Relaxed surfaces of La3Zn3As3N2 (Pmmn)

Miller indices refer to the conventional cell with roughly a = 12.3 Å, b = 4.1 Å, c = 9.1 Å. A slab's termination, or an adsorbate's site, needn't be the most stable one. Unless it was free, the lattice is the bulk crystal's, which may come from another functional.

A (012) slab (24 As, 24 La, 16 N and 24 Zn atoms), relaxed in r2SCAN+rVV10:
88
Lattice="12.0406 0 0 0 12.2838 0 0 0 26.4425" pbc="T T F"
Zn 9.03 9.608 8.034
Zn 1.025 9.331 8.177
Zn 4.995 9.331 8.177
N 1.193 3.351 8.329
N 4.827 3.351 8.329
As 1.024 11.795 8.299
As 4.996 11.795 8.299
As 9.03 12.089 8.256
La 9.03 5.71 8.42
La 3.01 2.036 8.701
La 0.866 5.587 8.746
La 5.154 5.587 8.746
As 3.01 8.082 8.713
As 7.113 8.267 8.697
As 10.948 8.267 8.697
La 6.704 2.358 8.973
La 11.357 2.358 8.973
Zn 7.057 10.866 9.303
Zn 11.004 10.866 9.303
N 7.292 4.659 9.386
N 10.769 4.659 9.386
Zn 3.01 10.66 9.39
Zn 9.03 12.106 10.793
Zn 1.053 11.892 10.858
Zn 4.967 11.892 10.858
N 1.204 5.777 11.082
N 4.816 5.777 11.082
As 9.03 2.285 11.4
La 9.03 8.358 11.408
As 1.062 2.087 11.485
As 4.959 2.087 11.485
La 0.852 8.111 11.645
La 5.169 8.111 11.645
La 6.888 4.913 11.868
La 11.173 4.913 11.868
As 7.07 10.847 11.906
As 10.99 10.847 11.906
La 3.01 4.592 11.964
As 3.01 10.671 11.964
Zn 7.056 1.031 12.43
Zn 11.005 1.031 12.43
N 7.248 7.222 12.4
N 10.813 7.222 12.4
Zn 3.01 0.811 12.539
Zn 9.03 2.474 13.903
Zn 1.036 2.255 14.013
Zn 4.984 2.255 14.013
N 1.228 8.347 14.042
N 4.793 8.347 14.042
As 1.05 4.722 14.537
As 4.97 4.722 14.537
As 9.03 4.898 14.478
La 9.03 10.977 14.479
La 0.868 10.656 14.574
La 5.152 10.656 14.574
La 6.872 7.458 14.798
La 11.189 7.458 14.798
As 3.01 1 15.043
As 7.082 1.198 14.957
As 10.979 1.198 14.957
La 3.01 7.212 15.035
N 7.224 9.792 15.361
N 10.836 9.792 15.361
Zn 3.01 3.463 15.65
Zn 7.073 3.677 15.585
Zn 10.987 3.677 15.585
Zn 1.036 4.703 17.14
Zn 4.984 4.703 17.14
Zn 9.03 4.909 17.053
N 1.272 10.91 17.056
N 4.749 10.91 17.056
La 0.684 0.927 17.469
La 5.336 0.927 17.469
La 9.03 1.249 17.741
As 1.092 7.302 17.745
As 4.928 7.302 17.745
As 9.03 7.487 17.73
La 6.886 9.982 17.697
La 11.175 9.982 17.697
La 3.01 9.859 18.022
As 7.045 3.774 18.143
As 11.016 3.774 18.143
N 7.213 12.218 18.114
N 10.848 12.218 18.114
As 3.01 3.48 18.187
Zn 7.045 6.238 18.266
Zn 11.015 6.238 18.266
Zn 3.01 5.961 18.409

A (101) slab (12 As, 12 La, 8 N and 12 Zn atoms), relaxed in r2SCAN+rVV10 with the first 18 atoms held:
44
Lattice="3.9922 0 0 0 15.2354 0 0 0 30.7182" pbc="T T F"
La 0.998 1.064 12.512
As 2.994 3.721 12.863
Zn 2.994 6.287 12.952
N 2.994 12.34 13.849
Zn 0.998 4.698 14.092
As 0.998 7.233 14.172
La 2.994 9.997 14.208
As 2.994 0.41 15.197
La 0.998 12.882 15.161
Zn 2.994 2.946 15.278
N 0.998 10.539 15.521
Zn 0.998 1.356 16.417
As 0.998 3.922 16.506
La 2.994 6.58 16.858
N 0.998 7.715 17.71
Zn 2.994 15.092 17.673
La 0.998 10.031 17.78
As 2.994 12.56 17.822
As 2.994 10.07 7.741
Zn 2.994 12.469 8.197
Zn 0.998 10.834 8.987
As 0.998 13.612 9.044
La 2.994 0.827 9.529
Zn 2.994 9.356 10.142
N 0.998 2.15 10.237
As 2.994 6.786 10.409
La 0.998 4.359 10.636
N 2.994 0.013 11.65
Zn 0.998 7.771 11.608
As 0.998 10.286 11.551
La 2.994 12.795 11.583
As 0.998 0.794 18.934
La 2.994 3.343 19.025
N 2.994 5.698 19.071
Zn 0.998 13.473 19.13
La 0.998 6.858 19.829
As 2.994 9.348 20.404
Zn 2.994 12.038 20.373
Zn 0.998 10.438 21.241
N 2.994 2.926 21.266
As 0.998 12.859 21.621
La 2.994 0.327 21.669
La 0.998 3.172 22.514
N 0.998 1.075 22.652

A (201) slab (18 As, 18 La, 12 N and 18 Zn atoms), relaxed in r2SCAN+rVV10:
66
Lattice="3.9922 0 0 0 22.2159 0 0 0 30.7034" pbc="T T F"
As 2.994 1.806 7.692
Zn 0.998 2.883 8.535
Zn 2.994 14.44 8.848
La 0.998 21.874 8.904
La 2.994 18.258 9.014
N 0.998 19.673 9.232
As 2.994 12.028 9.284
As 0.998 15.756 9.293
N 2.994 8.27 9.421
La 0.998 9.295 10.027
Zn 2.994 2.266 10.24
Zn 0.998 13.198 10.177
La 2.994 6.35 10.408
As 0.998 3.621 10.968
As 2.994 22.04 11.211
N 2.994 18.206 11.285
N 0.998 7.208 11.474
Zn 2.994 12.277 11.813
La 0.998 19.488 11.803
Zn 0.998 1.299 11.972
La 2.994 15.911 11.989
As 0.998 13.603 12.767
As 2.994 9.967 12.862
La 0.998 7.57 13.658
Zn 0.998 11.264 13.702
Zn 2.994 22.2 13.729
La 2.994 4.012 13.956
N 2.994 16.269 14.253
N 0.998 5.319 14.404
As 0.998 1.337 14.455
As 2.994 19.784 14.452
La 0.998 17.214 15.345
Zn 0.998 21.088 15.319
Zn 2.994 10.293 15.384
La 2.994 14.166 15.358
As 2.994 7.827 16.248
N 2.994 3.845 16.299
As 0.998 11.596 16.252
N 0.998 15.111 16.45
La 0.998 5.152 16.747
La 2.994 1.595 17.045
Zn 0.998 9.181 16.974
Zn 2.994 20.117 17.002
As 0.998 21.413 17.842
As 2.994 17.777 17.937
Zn 2.994 7.865 18.731
La 0.998 15.469 18.714
La 2.994 11.892 18.9
Zn 0.998 19.103 18.891
N 2.994 1.956 19.229
N 0.998 13.175 19.418
As 0.998 9.341 19.492
As 2.994 5.544 19.735
La 0.998 2.815 20.295
Zn 0.998 6.899 20.463
Zn 2.994 18.182 20.526
La 2.994 22.086 20.677
N 0.998 0.894 21.282
As 2.994 15.624 21.41
As 0.998 19.352 21.42
N 2.994 11.707 21.471
La 0.998 13.122 21.69
La 2.994 9.506 21.799
Zn 0.998 16.94 21.855
Zn 2.994 6.282 22.169
As 0.998 7.358 23.012
